Relaxed structures from a DFT study of the aqueous equilibrium [HfCl(OH)(H2O)6]²⁺ + Cl⁻ + H⁺ ⇌ [HfCl2(H2O)5]²⁺ + 2 H2O

They can include metastable forms and fragments. Learned potentials proposed many of the starting structures.

A dissolved species (1 Cl, 13 H, 1 Hf and 7 O atoms, charge +2, singlet), relaxed in B3LYP-D4 in a continuum of water:
22
pbc="F F F"
Hf -0.233 -0.356 -0.155
Cl -2.02 -0.83 -1.858
O -0.087 -2.171 0.639
O -0.914 1.792 0.101
O -2.232 -0.338 1.007
O 1.011 -1.62 -1.588
O 0.405 0.886 -2.075
O 0.093 0.164 2.079
O 1.913 0.302 0.14
H -0.53 -2.395 1.47
H -1.421 2.076 0.88
H -0.359 2.54 -0.173
H -2.953 -0.896 0.67
H -2.146 -0.523 1.958
H 1.545 -1.181 -2.271
H 1.549 -2.327 -1.197
H -0.307 1.172 -2.671
H 0.99 1.653 -1.957
H 0.725 -0.408 2.547
H 0.308 1.078 2.33
H 2.542 0.336 -0.6
H 2.124 1.048 0.726

A dissolved species (1 Cl, 11 H, 1 Hf and 6 O atoms, charge +2, singlet), relaxed in B3LYP-D4 in a continuum of water:
19
pbc="F F F"
Hf 0.315 0.399 0.222
Cl 1.868 0.942 2.131
O -0.091 -1.718 0.837
O -1.007 0.872 1.956
O 2.299 -0.44 -0.356
O 0.43 2.098 -0.637
O -1.891 0.354 -0.368
O 0.256 -0.555 -1.863
H 3.056 -0.579 0.236
H 0.396 2.885 -1.191
H -0.686 1.22 2.805
H -2.38 -0.471 -0.203
H -0.949 -2.006 1.191
H -0.355 -1.304 -1.975
H 0.065 0.061 -2.591
H -1.938 1.127 1.842
H 2.392 -1.011 -1.137
H 0.311 -2.481 0.389
H -2.089 0.609 -1.286

A dissolved species (1 Cl, 9 H, 1 Hf and 5 O atoms, charge +2, singlet), relaxed in B3LYP-D4 in a continuum of water:
16
pbc="F F F"
Hf 0.373 -0.328 -0.342
Cl 2.026 -2.034 0.174
O 0.015 -0.294 1.871
O 0.59 -0.273 -2.228
O 1.71 1.343 0.017
O -1.312 -1.691 -0.409
O -1.219 1.241 -0.245
H -0.618 0.305 2.302
H -1.846 -1.966 0.356
H 2.145 1.867 -0.677
H -1.012 2.128 0.098
H 0.694 -0.241 -3.185
H -2.122 1.022 0.045
H 0.441 -0.825 2.564
H -1.736 -2.019 -1.221
H 1.871 1.765 0.879

A dissolved species (1 Cl, 13 H, 1 Hf and 7 O atoms, charge +2, singlet), relaxed in B3LYP-D4 in a continuum of water:
22
pbc="F F F"
Hf -0.142 0.336 0.33
Cl 0.885 2.445 1.229
O 0.033 -1.919 0.257
O 1.013 0.479 -1.619
O -1.078 2.064 -0.878
O -1.913 0.422 1.229
O 0.163 -0.329 2.492
O -1.547 -0.475 -1.334
O 2.123 -0.225 0.747
H 0.075 -2.386 -0.595
H 0.612 -2.398 0.873
H 0.591 0.721 -2.46
H 1.75 -0.118 -1.827
H -0.554 2.857 -1.075
H -1.537 1.808 -1.696
H -2.696 0.754 0.768
H 0.972 -0.812 2.729
H -0.585 -0.765 2.932
H -2.295 -1.009 -1.017
H -1.166 -0.957 -2.088
H 2.516 -0.982 0.281
H 2.78 0.489 0.72

A dissolved species with 12 outer waters (1 Cl, 37 H, 1 Hf and 19 O atoms, charge +2, singlet), relaxed in B3LYP-D4 in a continuum of water:
58
pbc="F F F"
Hf 0.293 0.441 0.969
Cl 1.487 2.343 2.266
O 0.29 -1.766 0.71
O 1.602 0.635 -0.854
O -0.281 2.377 -0.056
O -1.547 0.752 1.781
O 0.394 -0.488 3.066
O -1.054 -0.082 -0.784
O 2.485 -0.316 1.479
H 0.492 -2.177 -0.172
H 0.743 -2.322 1.4
H 1.255 0.972 -1.723
H 2.256 -0.076 -1.034
H 0.421 3.053 -0.24
H -0.868 2.357 -0.852
H -2.109 1.495 1.461
H 0.89 -1.33 3.156
H -0.453 -0.581 3.569
H -1.892 -0.524 -0.52
H -0.753 -0.502 -1.626
H 2.928 -0.817 0.758
H 3.078 0.413 1.719
O 1.679 4.203 -0.444
H 2.272 3.963 -1.174
H 2.166 3.956 0.361
O -2.091 -0.329 4.144
H -2.649 -1.115 4.033
H -2.105 0.13 3.261
O -4.074 1.266 -1.275
H -3.987 0.419 -0.785
H -4.962 1.27 -1.661
O -1.826 2.495 -2.308
H -2.651 2.017 -2.054
H -2.097 3.403 -2.508
O -0.262 -1.096 -3.213
H -0.969 -1.29 -3.846
H 0.107 -0.215 -3.462
O 1.569 -2.991 2.714
H 2.445 -3.21 2.301
H 1.212 -3.822 3.063
O 3.857 -3.486 1.337
H 3.764 -2.87 0.579
H 4.681 -3.224 1.774
O 1.049 -2.835 -1.636
H 0.589 -2.308 -2.335
H 0.909 -3.77 -1.844
O -3.371 -0.847 0.39
H -3.607 -1.749 0.655
H -2.874 -0.45 1.14
O 0.574 1.47 -3.199
H 1.056 2.055 -3.803
H -0.287 1.909 -3.002
O -3.305 2.768 0.956
H -2.749 3.498 0.644
H -3.654 2.354 0.135
O 3.296 -1.631 -0.792
H 2.587 -2.176 -1.219
H 4.051 -1.614 -1.399

A dissolved species with 12 outer waters (1 Cl, 37 H, 1 Hf and 19 O atoms, charge +2, singlet), relaxed in B3LYP-D4 in a continuum of water:
58
pbc="F F F"
Hf -0.1 0.291 1.428
Cl 0.216 2.416 2.867
O 0.414 -1.868 1.166
O 1.347 1.011 -0.099
O -1.057 2.096 0.283
O -2.087 0.114 1.933
O -0.146 -0.634 3.519
O -0.919 -0.403 -0.542
O 2.054 -0.013 2.252
H 0.836 -2.176 0.317
H 0.892 -2.32 1.903
H 1.066 1.319 -1.01
H 2.178 0.486 -0.206
H -1.221 2.872 0.841
H -1.9 1.908 -0.21
H -2.69 0.783 1.579
H 0.476 -1.372 3.704
H -1.026 -0.891 3.893
H -1.792 -0.855 -0.556
H -0.394 -0.681 -1.338
H 2.682 -0.371 1.584
H 2.539 0.71 2.729
O -1.842 1.691 -3.398
H -1.871 0.8 -3.806
H -2.42 1.623 -2.607
O -3.475 -1.18 -0.148
H -3.943 -2.024 -0.23
H -3.237 -1.076 0.795
O 0.464 -1.005 -2.791
H -0.264 -1.099 -3.446
H 0.765 -0.069 -2.868
O -3.349 1.485 -1.044
H -4.14 2.028 -0.903
H -3.598 0.569 -0.797
O 1.501 -2.841 3.468
H 2.456 -2.781 3.628
H 1.228 -3.702 3.823
O 1.719 -2.608 -1.049
H 1.284 -2.147 -1.81
H 1.817 -3.539 -1.298
O -2.748 -1.051 4.219
H -3.065 -1.955 4.068
H -2.73 -0.625 3.321
O 3.4 -0.744 -0.011
H 2.993 -1.526 -0.453
H 4.317 -0.681 -0.316
O 0.757 1.699 -2.577
H -0.187 1.812 -2.862
H 1.287 2.404 -3.016
O -1.73 -0.946 -4.477
H -2.472 -1.528 -4.249
H -1.624 -1.039 -5.437
O 3.336 2.009 3.513
H 3.594 1.805 4.426
H 2.524 2.542 3.597
O 2.242 3.676 -3.795
H 2.68 4.264 -3.159
H 2.963 3.338 -4.348

A dissolved species with 12 outer waters (1 Cl, 35 H, 1 Hf and 18 O atoms, charge +2, singlet), relaxed in B3LYP-D4 in a continuum of water:
55
pbc="F F F"
Hf 1.189 0.711 1.129
Cl 2.755 1.385 3.097
O 1.554 -1.425 1.493
O -0.034 0.625 3.015
O 3.29 0.684 0.35
O 0.903 2.569 0.55
O -0.936 0.278 0.654
O 1.206 0.038 -1.002
H 4.011 0.779 0.992
H 1.23 3.095 -0.221
H 0.451 0.912 3.807
H -1.265 -0.667 0.651
H 0.924 -1.902 2.092
H 0.738 -0.827 -1.192
H 0.856 0.69 -1.667
H -0.925 1.118 3.015
H 3.589 0.052 -0.362
H 1.925 -2.074 0.813
H -1.361 0.752 -0.105
O -4.358 -2.864 0.605
H -4.935 -2.086 0.667
H -4.608 -3.286 -0.233
O -2.093 1.859 -1.22
H -2.098 2.611 -0.579
H -3.012 1.719 -1.492
O -1.609 3.542 0.856
H -0.652 3.278 0.792
H -1.623 4.51 0.888
O -1.28 -2.549 -3.868
H -0.668 -2.565 -4.622
H -1.862 -1.793 -4.046
O 0.151 1.8 -2.74
H 0.021 1.529 -3.661
H -0.749 1.866 -2.335
O 1.706 3.817 -1.726
H 1.151 3.194 -2.252
H 1.316 4.692 -1.874
O 2.444 -3.023 -0.375
H 1.622 -2.935 -0.91
H 3.093 -2.438 -0.823
O 0.028 -2.304 -1.455
H -0.645 -2.4 -0.741
H -0.446 -2.398 -2.314
O -2.229 2.02 3.051
H -2.115 2.623 2.274
H -3.027 1.503 2.86
O 4.155 -1.08 -1.478
H 3.953 -0.84 -2.397
H 5.114 -1.228 -1.459
O -0.394 -2.256 3.145
H -0.47 -1.324 3.43
H -0.282 -2.782 3.952
O -1.687 -2.26 0.697
H -2.653 -2.47 0.676
H -1.361 -2.481 1.594

A dissolved species with 12 outer waters (1 Cl, 35 H, 1 Hf and 18 O atoms, charge +2, singlet), relaxed in B3LYP-D4 in a continuum of water:
55
pbc="F F F"
Hf 1.139 1.04 0.774
Cl 2.372 2.15 2.751
O 0.727 -1.016 1.416
O -0.401 1.411 2.318
O 3.207 0.269 0.726
O 1.306 2.755 -0.229
O -0.859 0.9 -0.186
O 1.493 0.068 -1.273
H 3.746 0.447 1.513
H 1.322 2.806 -1.202
H -0.082 1.742 3.172
H -1.393 0.076 -0.236
H -0.154 -1.292 1.798
H 0.915 -0.728 -1.428
H 1.244 0.718 -1.989
H -1.256 1.932 2.085
H 3.509 -0.632 0.343
H 1.121 -1.838 1.013
H -1.152 1.493 -0.927
O -1.161 -4.547 2.989
H -0.242 -4.711 3.256
H -1.315 -5.162 2.254
O -1.595 -1.964 2.301
H -1.456 -2.907 2.579
H -2.057 -1.525 3.032
O 1.583 -3.217 0.174
H 1.337 -4.076 0.548
H 0.967 -3.043 -0.579
O -2.478 2.803 1.74
H -3.083 2.217 1.225
H -2.071 3.421 1.09
O -4.125 0.995 0.456
H -3.572 0.229 0.213
H -4.497 1.305 -0.383
O -0.976 4.315 -0.047
H -0.803 5.268 -0.019
H -0.094 3.868 -0.008
O 0.889 2.025 -2.981
H 1.118 2.061 -3.921
H -0.063 2.263 -2.904
O -2.329 -1.398 -0.222
H -2.206 -1.72 0.708
H -3.131 -1.817 -0.569
O 4.018 -1.997 -0.204
H 4.058 -1.79 -1.167
H 3.224 -2.57 -0.101
O -1.613 2.64 -2.083
H -2.521 2.623 -2.421
H -1.544 3.422 -1.484
O -0.065 -2.111 -1.652
H -0.931 -1.933 -1.212
H -0.268 -2.386 -2.559
O 3.779 -0.912 -2.725
H 3.437 -1.46 -3.448
H 2.985 -0.512 -2.313

A dissolved species (2 Cl, 10 H, 1 Hf and 5 O atoms, charge +2, singlet), relaxed in B3LYP-D4 in a continuum of water:
18
pbc="F F F"
Hf 0.234 -0.44 0.141
Cl 2.545 -0.857 0.895
Cl -0.844 -2.524 0.716
O -0.758 0.102 -1.764
O 0.214 0.082 2.301
O 0.856 1.675 -0.091
O -1.763 0.448 0.706
O 1.177 -1.544 -1.544
H 0.672 -1.979 -2.255
H 1.212 2.207 0.642
H -2.599 0.078 0.372
H -0.284 0.191 -2.61
H 0.923 -0.093 2.941
H -1.852 1.417 0.679
H 2.012 -2.031 -1.436
H 0.381 2.28 -0.688
H -1.522 0.705 -1.793
H -0.605 0.282 2.786

A dissolved species (2 Cl, 12 H, 1 Hf and 6 O atoms, charge +2, singlet), relaxed in B3LYP-D4 in a continuum of water:
21
pbc="F F F"
Hf 0.515 -0.102 0.172
Cl 2.625 -0.429 -1.092
Cl 1.418 -0.379 2.467
O -1.159 -1.245 1.294
O -1.086 1.354 0.744
O 1.566 1.857 0.675
O -0.837 -0.957 -1.395
O 0.357 1.406 -1.579
O 0.891 -2.348 0.153
H -1.262 -1.107 2.251
H -2.055 -1.272 0.915
H -2.027 1.114 0.766
H -1.028 2.306 0.551
H 1.421 2.605 0.07
H 1.571 2.207 1.582
H -1.459 -0.409 -1.903
H -1.223 -1.847 -1.327
H 0.775 1.174 -2.426
H -0.512 1.788 -1.79
H 1.336 -2.789 -0.589
H 0.174 -2.926 0.463

A dissolved species (2 Cl, 10 H, 1 Hf and 5 O atoms, charge +2, singlet), relaxed in B3LYP-D4 in a continuum of water:
18
pbc="F F F"
Hf 0.012 -0.658 -0.048
Cl -1.368 -2.623 0.56
Cl 1.66 -2.021 -1.159
O 1.78 0.579 0.648
O -1.582 -0.708 -1.559
O 0.436 0.815 -1.744
O 0.394 -0.982 2.098
O -1.181 1.035 0.699
H -0.145 -1.55 2.674
H -1.644 -0.038 -2.261
H -0.886 1.586 1.446
H 1.206 0.703 -2.328
H 2.397 0.933 -0.016
H 1.58 1.321 1.248
H -2.416 -1.205 -1.51
H 1.066 -0.535 2.641
H 0.411 1.757 -1.498
H -1.719 1.592 0.109

A dissolved species with 12 outer waters (2 Cl, 36 H, 1 Hf and 18 O atoms, charge +2, singlet), relaxed in B3LYP-D4 in a continuum of water:
57
pbc="F F F"
Hf 1.623 0.035 0.365
Cl 2.924 2.16 0.168
Cl 3.606 -1.498 0.071
O 0.518 -1.305 1.691
O 1.92 0.331 -1.843
O 0.56 1.435 1.87
O -0.379 0.583 -0.44
O 0.832 -1.829 -0.881
O 2.732 0.069 2.376
H -0.039 -2.198 -0.592
H -1.117 0.565 0.22
H 2.765 -0.768 2.923
H -0.375 1.173 2.036
H 1.44 -0.344 -2.352
H -0.24 -1.834 1.347
H 1.462 -2.568 -0.864
H 2.284 0.722 2.939
H 0.363 -1.151 2.665
H 0.522 2.422 1.709
H 1.723 1.217 -2.294
H -0.721 0.178 -1.297
O -3.341 -1.004 -0.655
H -2.848 -0.689 -1.44
H -3.218 -0.301 0.009
O -1.382 -0.432 -2.636
H -1.02 -1.325 -2.745
H -1.069 0.071 -3.433
O -0.252 0.88 -4.725
H -0.713 1.081 -5.554
H 0.482 0.256 -4.959
O -2.505 -1.688 2.993
H -2.288 -2.254 2.225
H -3.363 -1.999 3.322
O 1.283 2.528 -3.111
H 0.698 2.1 -3.777
H 0.666 2.968 -2.485
O 0.239 4.051 1.437
H -0.53 4.355 1.942
H -0.079 3.967 0.506
O 1.864 -0.795 -5.113
H 2.53 -0.557 -4.449
H 1.658 -1.725 -4.929
O -0.49 3.348 -1.123
H -1.38 3.576 -1.431
H -0.535 2.398 -0.878
O 2.639 -2.026 4.042
H 1.687 -1.958 4.252
H 2.745 -2.9 3.636
O -0.11 -1.185 4.256
H -0.144 -0.303 4.659
H -1.042 -1.406 4.02
O -2.115 0.659 1.626
H -2.361 -0.122 2.179
H -2.761 1.355 1.817
O -1.471 -2.627 0.414
H -1.667 -3.57 0.305
H -2.213 -2.118 -0.016

A dissolved species with 12 outer waters (2 Cl, 36 H, 1 Hf and 18 O atoms, charge +2, singlet), relaxed in B3LYP-D4 in a continuum of water:
57
pbc="F F F"
Hf 1.122 -1.053 -0.32
Cl 3.517 -0.427 -0.853
Cl 1.866 -3.414 0.298
O -0.633 -0.674 0.973
O 1.56 -1.959 -2.394
O 1.285 1.123 0.177
O -0.102 0.052 -1.821
O -0.624 -2.437 -0.987
O 1.871 -0.989 1.799
H -1.482 -1.96 -1.03
H -0.778 0.752 -1.603
H 2.44 -1.705 2.117
H 0.494 1.686 0.39
H 0.788 -2.493 -2.648
H -1.515 -0.624 0.498
H -0.807 -3.284 -0.508
H 1.968 -0.2 2.406
H -0.632 -0.015 1.724
H 2.056 1.573 0.594
H 1.666 -1.283 -3.114
H 0.341 0.279 -2.676
O -0.657 1.061 3.005
H 0.274 1.108 3.332
H -1.213 0.851 3.77
O 2.035 1.1 3.413
H 2.476 1.795 2.861
H 2.55 1.016 4.23
O -2.033 1.787 -1.197
H -1.639 2.296 -0.447
H -2.295 2.44 -1.863
O 0.293 -0.225 -6.49
H 0.01 0.591 -6.932
H 0.892 -0.65 -7.124
O -4.351 -1.849 1.497
H -4.702 -1.265 2.185
H -3.533 -2.248 1.888
O 1.408 0.159 -4.047
H 2.139 0.792 -4.121
H 1.032 0.056 -4.959
O -1.304 -4.725 0.32
H -0.568 -5.34 0.473
H -2 -5.254 -0.1
O -2.816 -0.786 -0.484
H -3.527 -1.02 0.162
H -2.904 0.152 -0.746
O -0.694 2.806 0.912
H -0.828 2.361 1.778
H -0.144 3.603 1.085
O 2.965 2.778 1.53
H 2.431 3.606 1.461
H 3.89 3.028 1.385
O -1.933 -2.896 2.356
H -1.762 -3.63 1.727
H -1.363 -2.177 2.019
O 1.155 4.849 1.345
H 1.259 5.479 0.614
H 1.058 5.401 2.138

A dissolved species with 12 outer waters (2 Cl, 34 H, 1 Hf and 17 O atoms, charge +2, singlet), relaxed in B3LYP-D4 in a continuum of water:
54
pbc="F F F"
Hf -0.105 -1.418 -0.165
Cl 1.837 -2.947 0.494
Cl -1.462 -3.469 -0.307
O -1.433 -0.639 -1.824
O 0.357 -0.851 1.878
O 0.835 0.545 -0.445
O -1.931 -0.644 0.781
O 0.976 -1.792 -2.051
H 0.722 -1.308 -2.877
H 0.849 1.211 0.302
H -2.87 -0.865 0.489
H -1.043 -0.555 -2.732
H 1.251 -0.509 2.176
H -1.921 0.322 1.031
H 1.975 -1.883 -2.104
H 0.726 1.067 -1.291
H -1.808 0.271 -1.635
H -0.311 -0.518 2.545
O -2.18 1.887 -1.442
H -2.128 2.066 -0.472
H -3.042 2.214 -1.738
O 3.607 -1.831 -2.372
H 3.904 -1.192 -1.691
H 3.801 -1.406 -3.222
O -3.925 -1.877 -2.483
H -4.325 -1.3 -3.152
H -3.019 -1.524 -2.357
O 0.03 -0.26 -4.025
H 0.208 0.683 -3.806
H -0.186 -0.322 -4.968
O 3.678 -0.285 0.057
H 3.326 -1.157 0.323
H 2.878 0.184 -0.246
O -1.222 -0.034 3.845
H -2.158 0.002 3.592
H -1.002 0.878 4.093
O 0.3 2.022 -2.599
H 0.737 2.881 -2.701
H -0.62 2.206 -2.294
O 0.918 2.26 1.589
H 1.545 1.737 2.145
H 1.356 3.104 1.402
O -4.408 -1.217 0.122
H -4.974 -0.433 0.188
H -4.385 -1.443 -0.842
O -1.791 1.988 1.255
H -0.856 2.174 1.504
H -2.348 2.409 1.928
O 3.769 -0.321 4.989
H 3.425 -1.154 5.348
H 3.643 0.323 5.705
O 2.568 0.365 2.64
H 3.224 0.23 1.928
H 3.008 0.127 3.495

A dissolved species with 12 outer waters (2 Cl, 34 H, 1 Hf and 17 O atoms, charge +2, singlet), relaxed in B3LYP-D4 in a continuum of water:
54
pbc="F F F"
Hf 0.476 -2.148 0.125
Cl 2.755 -2.202 1.317
Cl -0.016 -4.525 0.467
O -0.306 -1.912 -1.921
O 0.078 -1.666 2.241
O 0.773 -0.038 -0.098
O -1.703 -1.743 0.321
O 2.022 -2.783 -1.378
H 2.115 -2.216 -2.204
H 1.101 0.519 0.674
H -2.179 -1.362 -0.467
H 0.336 -1.58 -2.603
H 0.795 -1.329 2.839
H -1.994 -1.169 1.085
H 2.913 -2.918 -1.016
H 0.093 0.532 -0.581
H -1.161 -1.408 -2.07
H -0.719 -1.094 2.45
O -2.495 -0.516 -1.877
H -3.289 -0.473 -2.467
H -2.143 0.391 -1.726
O -1.007 2.291 1.572
H -1.26 3.127 1.994
H -0.044 2.191 1.73
O -3.863 -0.191 4.392
H -4.765 0.016 4.1
H -3.688 0.443 5.106
O 0.82 3.115 -2.549
H 0.586 3.332 -3.466
H 1.058 3.966 -2.146
O -0.984 1.613 -1.109
H -0.434 2.235 -1.64
H -1.126 2.039 -0.233
O 1.764 -0.384 3.917
H 2.635 -0.754 4.132
H 1.359 -0.16 4.77
O -4.687 -0.533 -3.477
H -4.54 -0.165 -4.363
H -5.434 -0.025 -3.124
O 3.835 0.792 0.168
H 4.791 0.927 0.253
H 3.687 -0.138 0.425
O 2.869 1.164 -2.473
H 2.185 1.867 -2.446
H 3.184 1.056 -1.548
O 1.682 1.476 1.848
H 1.777 0.889 2.633
H 2.57 1.516 1.435
O 1.803 -1.106 -3.349
H 2.064 -1.269 -4.268
H 2.21 -0.233 -3.066
O -2.034 -0.136 2.383
H -2.704 -0.11 3.11
H -1.76 0.789 2.171
